Relaxed surfaces of Fe3B4 (Immm)

Miller indices refer to the conventional cell with roughly a = 2.9 Å, b = 3.0 Å, c = 12.7 Å. A slab's termination, or an adsorbate's site, needn't be the most stable one. Unless it was free, the lattice is the bulk crystal's, which may come from another functional.

A (112) slab (40 B and 30 Fe atoms), relaxed in RPBE:
70
Lattice="4.1659 0 0 -0.1051 13.4229 0 0 0 22.8745" pbc="T T F"
B 1.114 2.224 7.116
B 1.061 8.935 7.116
Fe 3.223 2.554 7.298
B 2.068 5.87 7.28
Fe 3.17 9.265 7.298
B 2.015 12.581 7.28
B 2.105 0.822 7.501
B 2.052 7.534 7.501
B 3.216 4.645 7.69
Fe 4.107 6.659 7.696
B 3.164 11.357 7.69
Fe 4.055 13.371 7.696
Fe 1.125 4.163 7.802
Fe 1.072 10.875 7.802
B 3.154 1.408 9.009
B 3.101 8.119 9.009
Fe 1.102 1.887 9.198
B 0.005 5.217 9.178
Fe 1.049 8.599 9.198
B -0.047 11.929 9.178
Fe 2.072 6.059 9.557
Fe 2.02 12.77 9.557
B 0.06 0.173 9.738
Fe 3.161 3.514 9.722
B 0.007 6.884 9.738
Fe 3.109 10.225 9.722
B 1.09 3.961 9.843
B 1.038 10.672 9.843
B 1.119 0.793 11.038
B 1.067 7.505 11.038
Fe 3.207 1.261 11.175
B 2.138 4.594 11.155
Fe 3.155 7.972 11.175
B 2.085 11.306 11.155
Fe 0.053 5.419 11.437
Fe 0 12.131 11.437
Fe 1.116 2.866 11.699
B 2.133 6.244 11.72
Fe 1.064 9.578 11.699
B 2.081 12.956 11.72
B 3.204 3.334 11.837
B 3.152 10.045 11.837
B 3.233 0.167 13.032
B 3.181 6.878 13.032
B 0.098 3.954 13.137
B 0.045 10.666 13.137
Fe 1.162 0.613 13.153
Fe 1.11 7.325 13.153
Fe 2.199 4.78 13.317
Fe 2.146 11.491 13.317
Fe 3.222 2.24 13.676
B 0.1 5.621 13.696
Fe 3.169 8.951 13.676
B 0.047 12.333 13.696
B 1.17 2.72 13.865
B 1.117 9.431 13.865
Fe 3.146 6.675 15.072
Fe 3.094 13.387 15.072
Fe 0.164 4.179 15.178
B 1.055 6.194 15.185
Fe 0.111 10.891 15.178
B 1.002 12.905 15.185
B 2.219 3.305 15.373
B 2.166 10.016 15.373
Fe 1.101 1.573 15.576
B 2.203 4.969 15.594
Fe 1.048 8.285 15.576
B 2.151 11.681 15.594
B 3.21 1.904 15.758
B 3.157 8.615 15.758

A (112) slab with H added as an adsorbate (80 B, 60 Fe and 1 H atoms, net moment 1.3 μB), relaxed in RPBE with the first 72 atoms held:
141
Lattice="8.3318 0 0 -0.1051 13.4229 0 0 0 22.8745" pbc="T T F"
B 1.114 2.224 5.866
B 5.28 2.224 5.866
B 1.061 8.935 5.866
B 5.227 8.935 5.866
Fe 3.223 2.554 6.048
Fe 7.389 2.554 6.048
B 2.068 5.87 6.03
B 6.234 5.87 6.03
Fe 3.17 9.265 6.048
Fe 7.336 9.265 6.048
B 2.015 12.581 6.03
B 6.181 12.581 6.03
B 2.105 0.822 6.251
B 6.271 0.822 6.251
B 2.052 7.534 6.251
B 6.218 7.534 6.251
B 3.216 4.645 6.44
B 7.382 4.645 6.44
Fe 4.107 6.659 6.446
Fe 8.273 6.659 6.446
B 3.164 11.357 6.44
B 7.33 11.357 6.44
Fe 4.055 13.371 6.446
Fe 8.221 13.371 6.446
Fe 1.125 4.163 6.552
Fe 5.291 4.163 6.552
Fe 1.072 10.875 6.552
Fe 5.238 10.875 6.552
B 3.154 1.408 7.759
B 7.32 1.408 7.759
B 3.101 8.119 7.759
B 7.267 8.119 7.759
Fe 1.102 1.887 7.948
Fe 5.268 1.887 7.948
B 0.005 5.217 7.928
B 4.171 5.217 7.928
Fe 1.049 8.599 7.948
Fe 5.215 8.599 7.948
B -0.047 11.929 7.928
B 4.119 11.929 7.928
Fe 2.072 6.059 8.307
Fe 6.238 6.059 8.307
Fe 2.02 12.77 8.307
Fe 6.186 12.77 8.307
B 0.06 0.173 8.488
B 4.226 0.173 8.488
Fe 3.161 3.514 8.472
Fe 7.327 3.514 8.472
B 0.007 6.884 8.488
B 4.173 6.884 8.488
Fe 3.109 10.225 8.472
Fe 7.275 10.225 8.472
B 1.09 3.961 8.593
B 5.256 3.961 8.593
B 1.038 10.672 8.593
B 5.203 10.672 8.593
B 1.119 0.793 9.788
B 5.285 0.793 9.788
B 1.067 7.505 9.788
B 5.233 7.505 9.788
Fe 3.207 1.261 9.925
Fe 7.373 1.261 9.925
B 2.138 4.594 9.905
B 6.303 4.594 9.905
Fe 3.155 7.972 9.925
Fe 7.321 7.972 9.925
B 2.085 11.306 9.905
B 6.251 11.306 9.905
Fe 0.053 5.419 10.187
Fe 4.218 5.419 10.187
Fe 0 12.131 10.187
Fe 4.166 12.131 10.187
Fe 5.28 2.868 10.444
Fe 5.229 9.579 10.443
Fe 1.12 2.868 10.451
B 2.131 6.245 10.466
B 6.303 6.244 10.471
Fe 1.068 9.577 10.451
B 2.076 12.957 10.47
B 6.251 12.956 10.471
B 3.201 3.331 10.594
B 7.368 3.326 10.599
B 3.15 10.043 10.589
B 7.318 10.044 10.583
B 3.241 0.162 11.769
B 7.408 0.171 11.777
B 3.185 6.872 11.769
B 7.349 6.886 11.78
Fe 1.163 0.615 11.917
Fe 5.333 0.612 11.913
B 0.102 3.957 11.885
B 4.267 3.953 11.884
Fe 1.118 7.328 11.904
Fe 5.269 7.323 11.905
B 0.042 10.665 11.884
B 4.207 10.663 11.885
Fe 2.193 4.785 12.055
Fe 6.362 4.774 12.076
Fe 2.134 11.496 12.067
Fe 6.3 11.486 12.075
Fe 3.243 2.24 12.431
B 0.103 5.634 12.438
B 4.264 5.612 12.443
Fe 7.33 8.947 12.415
Fe 3.169 8.951 12.426
B 0.038 12.326 12.447
B 4.206 12.322 12.446
Fe 7.405 2.239 12.468
B 1.177 2.723 12.62
B 5.35 2.726 12.623
B 1.114 9.427 12.616
B 5.283 9.43 12.617
Fe 3.149 6.684 13.816
Fe 7.319 6.695 13.833
Fe 3.083 13.392 13.82
Fe 7.232 13.379 13.846
Fe 0.166 4.236 13.926
B 1.065 6.216 13.928
B 5.231 6.191 13.94
B 1.006 12.91 13.898
Fe 4.334 4.175 13.952
Fe 0.086 10.871 13.957
Fe 4.264 10.868 13.951
B 5.155 12.894 13.957
B 2.222 3.308 14.133
B 6.376 3.301 14.123
B 2.166 10.017 14.129
B 6.325 10.009 14.124
Fe 1.107 1.58 14.32
Fe 5.232 1.578 14.321
B 2.19 4.973 14.332
B 6.392 4.974 14.35
Fe 1.074 8.29 14.34
Fe 5.211 8.282 14.315
B 2.125 11.677 14.339
B 6.304 11.668 14.36
B 3.19 1.9 14.528
B 3.174 8.627 14.512
B 7.348 8.644 14.503
B 7.37 1.933 14.611
H 8.199 1.903 15.596

A (112) slab with H added as an adsorbate (80 B, 60 Fe and 1 H atoms, net moment 0.6 μB), relaxed in RPBE with the first 72 atoms held:
141
Lattice="8.3318 0 0 -0.1051 13.4229 0 0 0 22.8745" pbc="T T F"
B 1.114 2.224 5.866
B 5.28 2.224 5.866
B 1.061 8.935 5.866
B 5.227 8.935 5.866
Fe 3.223 2.554 6.048
Fe 7.389 2.554 6.048
B 2.068 5.87 6.03
B 6.234 5.87 6.03
Fe 3.17 9.265 6.048
Fe 7.336 9.265 6.048
B 2.015 12.581 6.03
B 6.181 12.581 6.03
B 2.105 0.822 6.251
B 6.271 0.822 6.251
B 2.052 7.534 6.251
B 6.218 7.534 6.251
B 3.216 4.645 6.44
B 7.382 4.645 6.44
Fe 4.107 6.659 6.446
Fe 8.273 6.659 6.446
B 3.164 11.357 6.44
B 7.33 11.357 6.44
Fe 4.055 13.371 6.446
Fe 8.221 13.371 6.446
Fe 1.125 4.163 6.552
Fe 5.291 4.163 6.552
Fe 1.072 10.875 6.552
Fe 5.238 10.875 6.552
B 3.154 1.408 7.759
B 7.32 1.408 7.759
B 3.101 8.119 7.759
B 7.267 8.119 7.759
Fe 1.102 1.887 7.948
Fe 5.268 1.887 7.948
B 0.005 5.217 7.928
B 4.171 5.217 7.928
Fe 1.049 8.599 7.948
Fe 5.215 8.599 7.948
B -0.047 11.929 7.928
B 4.119 11.929 7.928
Fe 2.072 6.059 8.307
Fe 6.238 6.059 8.307
Fe 2.02 12.77 8.307
Fe 6.186 12.77 8.307
B 0.06 0.173 8.488
B 4.226 0.173 8.488
Fe 3.161 3.514 8.472
Fe 7.327 3.514 8.472
B 0.007 6.884 8.488
B 4.173 6.884 8.488
Fe 3.109 10.225 8.472
Fe 7.275 10.225 8.472
B 1.09 3.961 8.593
B 5.256 3.961 8.593
B 1.038 10.672 8.593
B 5.203 10.672 8.593
B 1.119 0.793 9.788
B 5.285 0.793 9.788
B 1.067 7.505 9.788
B 5.233 7.505 9.788
Fe 3.207 1.261 9.925
Fe 7.373 1.261 9.925
B 2.138 4.594 9.905
B 6.303 4.594 9.905
Fe 3.155 7.972 9.925
Fe 7.321 7.972 9.925
B 2.085 11.306 9.905
B 6.251 11.306 9.905
Fe 0.053 5.419 10.187
Fe 4.218 5.419 10.187
Fe 0 12.131 10.187
Fe 4.166 12.131 10.187
Fe 5.282 2.865 10.441
Fe 5.232 9.58 10.445
Fe 1.119 2.867 10.451
B 2.136 6.243 10.472
B 6.302 6.245 10.468
Fe 1.068 9.577 10.452
B 2.074 12.956 10.469
B 6.25 12.956 10.474
B 3.205 3.334 10.582
B 7.369 3.331 10.579
B 3.15 10.044 10.591
B 7.321 10.046 10.587
B 3.236 0.16 11.769
B 7.404 0.166 11.785
B 3.178 6.879 11.792
B 7.346 6.88 11.782
Fe 1.165 0.615 11.908
Fe 5.323 0.614 11.907
B 0.09 3.958 11.876
B 4.264 3.958 11.876
Fe 1.116 7.318 11.911
Fe 5.269 7.32 11.898
B 0.046 10.67 11.888
B 4.206 10.663 11.887
Fe 2.19 4.777 12.088
Fe 6.359 4.778 12.071
Fe 2.136 11.496 12.067
Fe 6.305 11.486 12.079
Fe 3.217 2.247 12.419
Fe 7.389 2.239 12.419
B 0.099 5.621 12.442
Fe 7.336 8.949 12.421
Fe 3.171 8.95 12.429
B 4.258 5.617 12.458
B 0.052 12.335 12.457
B 4.204 12.324 12.45
B 1.167 2.742 12.612
B 5.338 2.718 12.604
B 1.119 9.434 12.617
B 5.284 9.43 12.62
Fe 3.143 6.668 13.829
Fe 7.305 6.679 13.827
Fe 3.082 13.416 13.823
Fe 7.265 13.407 13.84
Fe 0.128 4.181 13.922
Fe 4.35 4.154 13.924
B 1.059 6.171 13.881
Fe 4.278 10.878 13.95
B 5.177 12.905 13.935
B 5.206 6.192 13.956
Fe 0.086 10.884 13.963
B 1.006 12.924 13.952
B 6.385 3.306 14.103
B 2.204 3.354 14.056
B 2.169 10.012 14.133
B 6.329 10.014 14.129
Fe 1.125 1.598 14.326
Fe 5.264 1.582 14.316
B 6.362 4.977 14.345
Fe 1.057 8.278 14.333
Fe 5.218 8.283 14.321
B 2.128 11.676 14.34
B 6.325 11.683 14.353
B 7.388 1.926 14.501
B 3.223 1.974 14.497
B 3.167 8.608 14.505
B 7.338 8.632 14.506
B 2.091 4.996 14.736
H 2.239 5.077 15.934

A (112) slab with H added as an adsorbate (80 B, 60 Fe and 1 H atoms, net moment 0.3 μB), relaxed in RPBE with the first 72 atoms held:
141
Lattice="8.3318 0 0 -0.1051 13.4229 0 0 0 22.8745" pbc="T T F"
B 1.114 2.224 5.866
B 5.28 2.224 5.866
B 1.061 8.935 5.866
B 5.227 8.935 5.866
Fe 3.223 2.554 6.048
Fe 7.389 2.554 6.048
B 2.068 5.87 6.03
B 6.234 5.87 6.03
Fe 3.17 9.265 6.048
Fe 7.336 9.265 6.048
B 2.015 12.581 6.03
B 6.181 12.581 6.03
B 2.105 0.822 6.251
B 6.271 0.822 6.251
B 2.052 7.534 6.251
B 6.218 7.534 6.251
B 3.216 4.645 6.44
B 7.382 4.645 6.44
Fe 4.107 6.659 6.446
Fe 8.273 6.659 6.446
B 3.164 11.357 6.44
B 7.33 11.357 6.44
Fe 4.055 13.371 6.446
Fe 8.221 13.371 6.446
Fe 1.125 4.163 6.552
Fe 5.291 4.163 6.552
Fe 1.072 10.875 6.552
Fe 5.238 10.875 6.552
B 3.154 1.408 7.759
B 7.32 1.408 7.759
B 3.101 8.119 7.759
B 7.267 8.119 7.759
Fe 1.102 1.887 7.948
Fe 5.268 1.887 7.948
B 0.005 5.217 7.928
B 4.171 5.217 7.928
Fe 1.049 8.599 7.948
Fe 5.215 8.599 7.948
B -0.047 11.929 7.928
B 4.119 11.929 7.928
Fe 2.072 6.059 8.307
Fe 6.238 6.059 8.307
Fe 2.02 12.77 8.307
Fe 6.186 12.77 8.307
B 0.06 0.173 8.488
B 4.226 0.173 8.488
Fe 3.161 3.514 8.472
Fe 7.327 3.514 8.472
B 0.007 6.884 8.488
B 4.173 6.884 8.488
Fe 3.109 10.225 8.472
Fe 7.275 10.225 8.472
B 1.09 3.961 8.593
B 5.256 3.961 8.593
B 1.038 10.672 8.593
B 5.203 10.672 8.593
B 1.119 0.793 9.788
B 5.285 0.793 9.788
B 1.067 7.505 9.788
B 5.233 7.505 9.788
Fe 3.207 1.261 9.925
Fe 7.373 1.261 9.925
B 2.138 4.594 9.905
B 6.303 4.594 9.905
Fe 3.155 7.972 9.925
Fe 7.321 7.972 9.925
B 2.085 11.306 9.905
B 6.251 11.306 9.905
Fe 0.053 5.419 10.187
Fe 4.218 5.419 10.187
Fe 0 12.131 10.187
Fe 4.166 12.131 10.187
Fe 1.114 2.863 10.447
Fe 5.283 2.869 10.448
Fe 1.06 9.576 10.444
Fe 5.235 9.58 10.448
B 2.131 6.243 10.47
B 6.301 6.246 10.47
B 2.077 12.952 10.472
B 6.251 12.958 10.477
B 3.199 3.331 10.587
B 7.37 3.333 10.587
B 3.151 10.042 10.586
B 7.32 10.048 10.587
B 3.23 0.161 11.782
B 7.404 0.166 11.798
B 3.176 6.876 11.783
B 7.347 6.881 11.783
Fe 1.165 0.609 11.919
Fe 5.322 0.612 11.901
B 0.096 3.957 11.887
B 4.254 3.957 11.881
Fe 1.108 7.329 11.905
Fe 5.271 7.32 11.9
B 0.048 10.674 11.891
B 4.21 10.664 11.88
Fe 2.178 4.782 12.066
Fe 6.355 4.776 12.068
Fe 2.148 11.478 12.054
Fe 6.31 11.484 12.076
Fe 3.223 2.243 12.43
Fe 7.383 2.237 12.418
B 4.262 5.619 12.449
Fe 3.175 8.949 12.43
Fe 7.331 8.95 12.415
B 4.215 12.332 12.449
B 0.09 5.617 12.453
B 0.048 12.334 12.481
B 1.17 2.715 12.612
B 5.33 2.725 12.613
B 1.12 9.425 12.603
B 5.282 9.432 12.62
Fe 3.146 6.664 13.823
Fe 7.305 6.701 13.831
Fe 3.1 13.384 13.819
Fe 4.311 4.183 13.942
B 1.047 6.203 13.916
Fe 4.258 10.896 13.932
Fe 7.25 13.415 13.886
Fe 0.141 4.153 13.965
B 5.216 6.212 13.951
Fe 0.117 10.844 13.953
B 1.011 12.911 13.966
B 5.174 12.92 13.957
B 2.223 3.312 14.127
B 6.353 3.334 14.109
B 2.174 10.005 14.111
B 6.323 10.026 14.121
Fe 1.109 1.611 14.33
Fe 5.252 1.599 14.322
B 2.185 4.977 14.342
Fe 1.069 8.285 14.332
Fe 5.205 8.296 14.325
B 2.159 11.67 14.33
B 6.358 4.99 14.35
B 6.294 11.677 14.367
B 3.219 1.907 14.512
B 7.392 2.008 14.497
B 3.158 8.597 14.512
B 7.347 8.654 14.502
H 0.389 0.129 14.995

A (112) slab with N added as an adsorbate (80 B, 60 Fe and 1 N atoms, net moment 1 μB), relaxed in RPBE with the first 72 atoms held:
141
Lattice="8.3318 0 0 -0.1051 13.4229 0 0 0 22.8745" pbc="T T F"
B 1.114 2.224 5.866
B 5.28 2.224 5.866
B 1.061 8.935 5.866
B 5.227 8.935 5.866
Fe 3.223 2.554 6.048
Fe 7.389 2.554 6.048
B 2.068 5.87 6.03
B 6.234 5.87 6.03
Fe 3.17 9.265 6.048
Fe 7.336 9.265 6.048
B 2.015 12.581 6.03
B 6.181 12.581 6.03
B 2.105 0.822 6.251
B 6.271 0.822 6.251
B 2.052 7.534 6.251
B 6.218 7.534 6.251
B 3.216 4.645 6.44
B 7.382 4.645 6.44
Fe 4.107 6.659 6.446
Fe 8.273 6.659 6.446
B 3.164 11.357 6.44
B 7.33 11.357 6.44
Fe 4.055 13.371 6.446
Fe 8.221 13.371 6.446
Fe 1.125 4.163 6.552
Fe 5.291 4.163 6.552
Fe 1.072 10.875 6.552
Fe 5.238 10.875 6.552
B 3.154 1.408 7.759
B 7.32 1.408 7.759
B 3.101 8.119 7.759
B 7.267 8.119 7.759
Fe 1.102 1.887 7.948
Fe 5.268 1.887 7.948
B 0.005 5.217 7.928
B 4.171 5.217 7.928
Fe 1.049 8.599 7.948
Fe 5.215 8.599 7.948
B -0.047 11.929 7.928
B 4.119 11.929 7.928
Fe 2.072 6.059 8.307
Fe 6.238 6.059 8.307
Fe 2.02 12.77 8.307
Fe 6.186 12.77 8.307
B 0.06 0.173 8.488
B 4.226 0.173 8.488
Fe 3.161 3.514 8.472
Fe 7.327 3.514 8.472
B 0.007 6.884 8.488
B 4.173 6.884 8.488
Fe 3.109 10.225 8.472
Fe 7.275 10.225 8.472
B 1.09 3.961 8.593
B 5.256 3.961 8.593
B 1.038 10.672 8.593
B 5.203 10.672 8.593
B 1.119 0.793 9.788
B 5.285 0.793 9.788
B 1.067 7.505 9.788
B 5.233 7.505 9.788
Fe 3.207 1.261 9.925
Fe 7.373 1.261 9.925
B 2.138 4.594 9.905
B 6.303 4.594 9.905
Fe 3.155 7.972 9.925
Fe 7.321 7.972 9.925
B 2.085 11.306 9.905
B 6.251 11.306 9.905
Fe 0.053 5.419 10.187
Fe 4.218 5.419 10.187
Fe 0 12.131 10.187
Fe 4.166 12.131 10.187
Fe 1.12 2.865 10.447
Fe 5.291 2.869 10.448
Fe 5.232 9.58 10.449
B 2.125 6.243 10.47
B 6.302 6.247 10.476
Fe 1.06 9.577 10.45
B 2.077 12.955 10.465
B 6.25 12.956 10.471
B 3.206 3.329 10.585
B 7.375 3.33 10.581
B 3.149 10.039 10.586
B 7.316 10.039 10.596
B 3.237 0.166 11.762
B 7.408 0.175 11.778
B 3.191 6.873 11.758
B 7.35 6.883 11.795
Fe 1.172 0.617 11.908
Fe 5.327 0.612 11.905
B 0.098 3.95 11.884
B 4.266 3.949 11.879
Fe 1.097 7.327 11.93
Fe 5.28 7.327 11.912
B 0.046 10.666 11.893
B 4.207 10.668 11.879
Fe 2.192 4.786 12.073
Fe 6.367 4.786 12.087
Fe 2.131 11.493 12.063
Fe 6.314 11.481 12.083
Fe 3.231 2.238 12.426
Fe 7.386 2.238 12.412
B 4.276 5.609 12.431
Fe 7.343 8.945 12.437
Fe 3.18 8.954 12.427
B 0.049 12.34 12.443
B 4.21 12.331 12.432
B 0.081 5.61 12.45
B 1.175 2.712 12.613
B 5.343 2.72 12.617
B 1.115 9.432 12.625
B 5.29 9.442 12.615
B 1.143 6.138 13.804
Fe 3.184 6.676 13.81
Fe 3.087 13.392 13.812
Fe 7.265 13.419 13.828
Fe 4.342 4.164 13.942
B 5.246 6.176 13.913
Fe 4.251 10.918 13.935
B 1.006 12.924 13.929
B 5.162 12.928 13.933
Fe 0.168 4.142 13.956
Fe 7.367 6.688 13.982
Fe 0.094 10.924 13.951
B 2.241 3.291 14.131
B 6.394 3.303 14.124
B 2.166 10.011 14.116
B 6.279 10.07 14.097
Fe 1.135 1.576 14.342
Fe 5.264 1.582 14.315
B 2.231 4.947 14.34
Fe 1.145 8.238 14.337
Fe 5.155 8.303 14.293
B 2.132 11.677 14.335
B 6.313 11.726 14.348
B 6.388 4.958 14.363
B 3.229 1.894 14.514
B 7.412 1.938 14.502
B 3.167 8.614 14.526
B 7.274 8.859 14.691
N 7.982 7.866 15.379

A (112) slab with N added as an adsorbate (80 B, 60 Fe and 1 N atoms, net moment 4.2 μB), relaxed in RPBE with the first 72 atoms held:
141
Lattice="8.3318 0 0 -0.1051 13.4229 0 0 0 22.8745" pbc="T T F"
B 1.114 2.224 5.866
B 5.28 2.224 5.866
B 1.061 8.935 5.866
B 5.227 8.935 5.866
Fe 3.223 2.554 6.048
Fe 7.389 2.554 6.048
B 2.068 5.87 6.03
B 6.234 5.87 6.03
Fe 3.17 9.265 6.048
Fe 7.336 9.265 6.048
B 2.015 12.581 6.03
B 6.181 12.581 6.03
B 2.105 0.822 6.251
B 6.271 0.822 6.251
B 2.052 7.534 6.251
B 6.218 7.534 6.251
B 3.216 4.645 6.44
B 7.382 4.645 6.44
Fe 4.107 6.659 6.446
Fe 8.273 6.659 6.446
B 3.164 11.357 6.44
B 7.33 11.357 6.44
Fe 4.055 13.371 6.446
Fe 8.221 13.371 6.446
Fe 1.125 4.163 6.552
Fe 5.291 4.163 6.552
Fe 1.072 10.875 6.552
Fe 5.238 10.875 6.552
B 3.154 1.408 7.759
B 7.32 1.408 7.759
B 3.101 8.119 7.759
B 7.267 8.119 7.759
Fe 1.102 1.887 7.948
Fe 5.268 1.887 7.948
B 0.005 5.217 7.928
B 4.171 5.217 7.928
Fe 1.049 8.599 7.948
Fe 5.215 8.599 7.948
B -0.047 11.929 7.928
B 4.119 11.929 7.928
Fe 2.072 6.059 8.307
Fe 6.238 6.059 8.307
Fe 2.02 12.77 8.307
Fe 6.186 12.77 8.307
B 0.06 0.173 8.488
B 4.226 0.173 8.488
Fe 3.161 3.514 8.472
Fe 7.327 3.514 8.472
B 0.007 6.884 8.488
B 4.173 6.884 8.488
Fe 3.109 10.225 8.472
Fe 7.275 10.225 8.472
B 1.09 3.961 8.593
B 5.256 3.961 8.593
B 1.038 10.672 8.593
B 5.203 10.672 8.593
B 1.119 0.793 9.788
B 5.285 0.793 9.788
B 1.067 7.505 9.788
B 5.233 7.505 9.788
Fe 3.207 1.261 9.925
Fe 7.373 1.261 9.925
B 2.138 4.594 9.905
B 6.303 4.594 9.905
Fe 3.155 7.972 9.925
Fe 7.321 7.972 9.925
B 2.085 11.306 9.905
B 6.251 11.306 9.905
Fe 0.053 5.419 10.187
Fe 4.218 5.419 10.187
Fe 0 12.131 10.187
Fe 4.166 12.131 10.187
Fe 5.277 2.871 10.449
Fe 1.067 9.578 10.448
Fe 5.228 9.577 10.436
Fe 1.114 2.866 10.457
B 2.127 6.242 10.47
B 6.301 6.244 10.47
B 2.081 12.957 10.471
B 6.252 12.958 10.462
B 3.192 3.321 10.614
B 7.372 3.335 10.591
B 3.152 10.041 10.583
B 7.317 10.044 10.584
B 3.242 0.17 11.768
B 7.413 0.16 11.764
B 3.184 6.877 11.765
B 7.348 6.884 11.777
Fe 1.175 0.61 11.936
Fe 5.324 0.615 11.935
B 0.113 3.962 11.899
B 4.226 3.955 11.907
Fe 1.107 7.327 11.9
Fe 5.275 7.334 11.902
B 0.042 10.663 11.882
B 4.218 10.661 11.876
Fe 2.171 4.788 12.092
Fe 6.363 4.776 12.071
Fe 2.143 11.478 12.061
Fe 6.303 11.495 12.055
Fe 7.42 2.243 12.418
B 0.098 5.625 12.448
B 4.259 5.627 12.44
Fe 3.165 8.949 12.419
Fe 7.338 8.955 12.421
B 0.045 12.322 12.442
B 4.22 12.314 12.431
Fe 3.216 2.226 12.468
B 1.201 2.729 12.618
B 5.327 2.769 12.618
B 1.115 9.432 12.616
B 5.291 9.429 12.605
Fe 3.145 6.715 13.821
Fe 7.321 6.708 13.82
Fe 3.108 13.343 13.803
Fe 7.249 13.39 13.803
Fe 4.421 4.256 13.942
B 1.06 6.212 13.893
B 5.236 6.218 13.928
Fe 0.094 10.886 13.937
Fe 4.28 10.865 13.949
B 1.001 12.91 13.937
B 5.169 12.903 13.925
Fe 0.057 4.184 13.985
B 6.354 3.325 14.133
B 2.158 10.028 14.13
B 6.34 10.014 14.11
Fe 5.265 1.582 14.228
Fe 1.047 1.619 14.347
Fe 1.07 8.297 14.32
Fe 5.222 8.296 14.326
B 6.31 11.677 14.328
B 2.153 4.994 14.412
B 6.387 5.002 14.355
B 2.131 11.684 14.359
B 7.37 1.952 14.486
B 7.341 8.628 14.503
B 3.191 8.671 14.509
B 3.339 1.753 14.799
B 1.97 3.517 15.066
N 2.354 2.318 15.659

A (112) slab with N added as an adsorbate (80 B, 60 Fe and 1 N atoms, net moment 0.1 μB), relaxed in RPBE with the first 72 atoms held:
141
Lattice="8.3318 0 0 -0.1051 13.4229 0 0 0 22.8745" pbc="T T F"
B 1.114 2.224 5.866
B 5.28 2.224 5.866
B 1.061 8.935 5.866
B 5.227 8.935 5.866
Fe 3.223 2.554 6.048
Fe 7.389 2.554 6.048
B 2.068 5.87 6.03
B 6.234 5.87 6.03
Fe 3.17 9.265 6.048
Fe 7.336 9.265 6.048
B 2.015 12.581 6.03
B 6.181 12.581 6.03
B 2.105 0.822 6.251
B 6.271 0.822 6.251
B 2.052 7.534 6.251
B 6.218 7.534 6.251
B 3.216 4.645 6.44
B 7.382 4.645 6.44
Fe 4.107 6.659 6.446
Fe 8.273 6.659 6.446
B 3.164 11.357 6.44
B 7.33 11.357 6.44
Fe 4.055 13.371 6.446
Fe 8.221 13.371 6.446
Fe 1.125 4.163 6.552
Fe 5.291 4.163 6.552
Fe 1.072 10.875 6.552
Fe 5.238 10.875 6.552
B 3.154 1.408 7.759
B 7.32 1.408 7.759
B 3.101 8.119 7.759
B 7.267 8.119 7.759
Fe 1.102 1.887 7.948
Fe 5.268 1.887 7.948
B 0.005 5.217 7.928
B 4.171 5.217 7.928
Fe 1.049 8.599 7.948
Fe 5.215 8.599 7.948
B -0.047 11.929 7.928
B 4.119 11.929 7.928
Fe 2.072 6.059 8.307
Fe 6.238 6.059 8.307
Fe 2.02 12.77 8.307
Fe 6.186 12.77 8.307
B 0.06 0.173 8.488
B 4.226 0.173 8.488
Fe 3.161 3.514 8.472
Fe 7.327 3.514 8.472
B 0.007 6.884 8.488
B 4.173 6.884 8.488
Fe 3.109 10.225 8.472
Fe 7.275 10.225 8.472
B 1.09 3.961 8.593
B 5.256 3.961 8.593
B 1.038 10.672 8.593
B 5.203 10.672 8.593
B 1.119 0.793 9.788
B 5.285 0.793 9.788
B 1.067 7.505 9.788
B 5.233 7.505 9.788
Fe 3.207 1.261 9.925
Fe 7.373 1.261 9.925
B 2.138 4.594 9.905
B 6.303 4.594 9.905
Fe 3.155 7.972 9.925
Fe 7.321 7.972 9.925
B 2.085 11.306 9.905
B 6.251 11.306 9.905
Fe 0.053 5.419 10.187
Fe 4.218 5.419 10.187
Fe 0 12.131 10.187
Fe 4.166 12.131 10.187
Fe 5.287 2.868 10.444
Fe 1.068 9.577 10.448
Fe 5.231 9.578 10.444
Fe 1.122 2.864 10.453
B 2.134 6.244 10.475
B 6.294 6.244 10.465
B 2.073 12.953 10.479
B 6.248 12.956 10.473
B 3.208 3.334 10.584
B 7.375 3.334 10.585
B 3.152 10.043 10.583
B 7.323 10.045 10.582
B 3.228 0.169 11.774
B 7.405 0.164 11.779
B 3.18 6.88 11.788
B 7.35 6.866 11.763
Fe 1.157 0.614 11.928
Fe 5.324 0.61 11.905
B 0.098 3.948 11.89
B 4.268 3.966 11.881
Fe 1.109 7.328 11.911
Fe 5.267 7.326 11.897
B 0.053 10.67 11.88
B 4.205 10.664 11.88
Fe 2.191 4.777 12.084
Fe 6.354 4.791 12.076
Fe 2.146 11.483 12.086
Fe 6.31 11.481 12.068
Fe 3.216 2.242 12.405
Fe 7.385 2.249 12.411
B 0.094 5.613 12.446
Fe 7.323 8.941 12.406
Fe 3.159 8.96 12.426
B 4.214 12.326 12.44
B 4.267 5.621 12.46
B 0.061 12.318 12.476
B 1.168 2.696 12.641
B 5.345 2.735 12.604
B 5.271 9.416 12.604
B 1.123 9.45 12.625
Fe 3.335 0.061 13.806
Fe 3.151 6.694 13.834
Fe 7.306 6.713 13.822
Fe 7.221 13.421 13.799
Fe 0.169 4.163 13.941
B 1.058 6.204 13.929
Fe 4.318 10.869 13.918
Fe 4.315 4.146 13.976
B 5.223 6.211 13.952
Fe -0.046 10.804 13.962
B 0.849 12.921 13.987
B 5.176 12.911 13.969
B 2.208 3.326 14.122
B 6.425 3.328 14.114
B 2.188 10.043 14.14
B 6.287 10.018 14.14
Fe 5.324 1.616 14.327
B 6.354 4.98 14.342
Fe 1.05 8.3 14.328
Fe 5.224 8.288 14.313
Fe 1.156 1.553 14.419
B 2.196 4.991 14.357
B 6.306 11.689 14.355
B 7.416 1.929 14.489
B 3.349 2.084 14.486
B 3.168 8.632 14.501
B 7.35 8.687 14.505
B 2.233 11.651 14.607
N 1.832 12.917 15.117
